Relaxed surfaces of NaFe4N4 (P-3m1)

Miller indices refer to the conventional cell with roughly a = 3.3 Å, c = 10.7 Å. A slab's termination, or an adsorbate's site, needn't be the most stable one. Unless it was free, the lattice is the bulk crystal's, which may come from another functional.

A (0001) slab (16 Fe, 16 N and 4 Na atoms), relaxed in r2SCAN with the first 16 atoms held:
36
Lattice="5.5865 0 0 0 6.5527 0 0 0 25.9893" pbc="T T F"
N 3.691 0 11.746
N 0.897 1.638 11.746
N 3.691 3.276 11.746
N 0.897 4.914 11.746
Fe 1.836 0 12.069
Fe 4.63 1.638 12.069
Fe 1.836 3.276 12.069
Fe 4.63 4.914 12.069
Fe 3.804 0 13.92
Fe 1.01 1.638 13.92
Fe 3.804 3.276 13.92
Fe 1.01 4.914 13.92
N 1.949 0 14.243
N 4.743 1.638 14.243
N 1.949 3.276 14.243
N 4.743 4.914 14.243
Na 5.542 0.191 7.62
Na 2.749 4.723 7.621
N 4.603 4.96 9.182
N 1.81 6.508 9.182
N 4.691 1.607 9.323
N 1.897 3.307 9.323
Fe 3.607 0.029 9.747
Fe 0.814 4.886 9.748
Fe 0.922 1.671 9.755
Fe 3.716 3.244 9.756
Fe 4.826 1.667 16.241
Fe 1.924 3.309 16.234
Fe 4.717 4.882 16.234
Fe 2.033 6.523 16.242
N 3.742 3.245 16.666
N 0.949 4.946 16.666
N 3.83 0.045 16.808
N 1.037 1.592 16.807
Na 2.892 1.83 18.369
Na 0.098 6.362 18.369

A (0001) slab (8 Fe, 8 N and 2 Na atoms), relaxed in r2SCAN with the first 6 atoms held:
18
Lattice="3.2763 0 0 0 5.5865 0 0 0 24.0031" pbc="T T F"
N 0 1.922 11.556
N 1.638 4.715 11.556
Fe 1.638 0.932 12.111
Fe 0 3.725 12.111
N 1.638 0.951 14.097
N 0 3.744 14.097
Fe 0 1.947 7.484
Fe 1.638 4.74 7.484
N 1.638 0.997 7.836
N 0 3.79 7.836
Na 0 0.053 9.749
Na 1.638 2.847 9.749
Fe 0 1.887 14.46
Fe 1.638 4.681 14.46
Fe 1.638 0.963 16.39
Fe 0 3.756 16.39
N 0 1.939 16.531
N 1.638 4.732 16.531

A (01-11) slab (24 Fe, 24 N and 6 Na atoms), relaxed in r2SCAN with the first 20 atoms held:
54
Lattice="3.2763 0 0 -1.6382 11.5004 0 0 0 30.9836" pbc="T T F"
Fe 1.638 4.735 12.722
Fe 1.638 11.423 12.836
N 1.638 9.499 13.327
N 1.638 0.697 13.665
Fe 1.638 7.415 13.955
Na 0 2.662 14.135
Fe 0 9.409 14.316
N 1.638 4.627 14.606
N 0 7.325 14.944
Fe 0 5.401 15.435
Fe 1.638 0.589 15.548
N 0 10.164 16.04
N 0 1.363 16.378
Fe 0 8.081 16.668
Na 1.638 3.327 16.848
Fe 1.638 10.074 17.029
N 0 5.292 17.318
N 1.638 7.991 17.656
Fe 1.638 6.066 18.148
Fe 0 1.254 18.261
N 1.638 8.192 7.803
Fe 1.638 10.022 7.88
N 0 10.866 8.299
Fe 1.638 6.377 8.521
Na 0 1.449 8.605
Fe 0 8.31 8.832
N 0 5.93 9.372
N 1.638 3.319 9.475
Fe 0 4.029 10.041
Fe 0 10.766 10.228
N 0 8.81 10.654
N 0 0.064 10.983
Fe 0 6.703 11.122
Na 1.638 1.983 11.464
Fe 1.638 8.69 11.615
N 0 3.976 11.906
N 1.638 6.654 12.202
N 1.638 10.836 18.781
N 1.638 2.015 19.077
Fe 1.638 8.799 19.369
Na 0 4.007 19.519
Fe 0 10.785 19.86
N 1.638 5.925 20.001
N 0 8.679 20.33
Fe 0 6.724 20.757
Fe 1.638 1.959 20.941
N 0 2.667 21.507
N 1.638 0.059 21.609
Fe 0 9.18 22.152
Na 1.638 4.536 22.379
Fe 1.638 11.114 22.461
N 0 6.622 22.686
Fe 1.638 7.468 23.103
N 1.638 9.298 23.18

A (10-11) slab (24 Fe, 24 N and 6 Na atoms), relaxed in r2SCAN with the first 20 atoms held:
54
Lattice="3.2763 0 0 -1.6382 11.5263 0 0 0 31.0877" pbc="T T F"
N 0 0.822 12.823
N 0 8.635 12.851
Fe 0 3.589 13.562
Fe 1.638 1.115 13.92
N 0 5.723 13.989
Na 1.638 10.147 14.19
N 1.638 3.044 14.392
Fe 0 7.652 14.461
Fe 1.638 5.178 14.819
N 1.638 0.132 15.53
N 1.638 7.945 15.558
Fe 1.638 2.899 16.269
Fe 0 0.425 16.626
N 1.638 5.033 16.696
Na 0 9.457 16.897
N 0 2.354 17.099
Fe 1.638 6.962 17.168
Fe 0 4.488 17.526
N 1.638 10.969 18.237
N 0 7.255 18.264
N 0 2.148 8.079
Fe 0 5.224 8.356
N 0 7.188 8.497
Fe 1.638 2.38 8.699
Na 1.638 11.376 8.723
N 1.638 4.348 8.808
Fe 1.638 6.775 9.411
Fe 0 8.76 9.425
N 1.638 1.407 10.212
N 1.638 9.363 10.174
Fe 1.638 4.342 10.724
Fe 0 1.815 11.234
N 1.638 6.39 11.279
Na 0 10.832 11.523
N 0 3.748 11.646
Fe 1.638 8.289 11.796
Fe 0 5.832 12.097
Fe 0 2.245 18.991
Fe 0 11.314 19.292
N 0 4.329 19.442
Na 1.638 8.77 19.564
N 1.638 1.687 19.809
Fe 0 6.263 19.854
Fe 1.638 3.735 20.364
N 1.638 6.672 20.875
N 0 10.239 20.914
Fe 1.638 1.303 21.677
Fe 1.638 10.843 21.663
N 1.638 3.725 22.28
Fe 1.638 5.696 22.386
Na 0 8.225 22.362
N 0 0.888 22.591
Fe 0 2.852 22.734
N 0 5.927 23.007
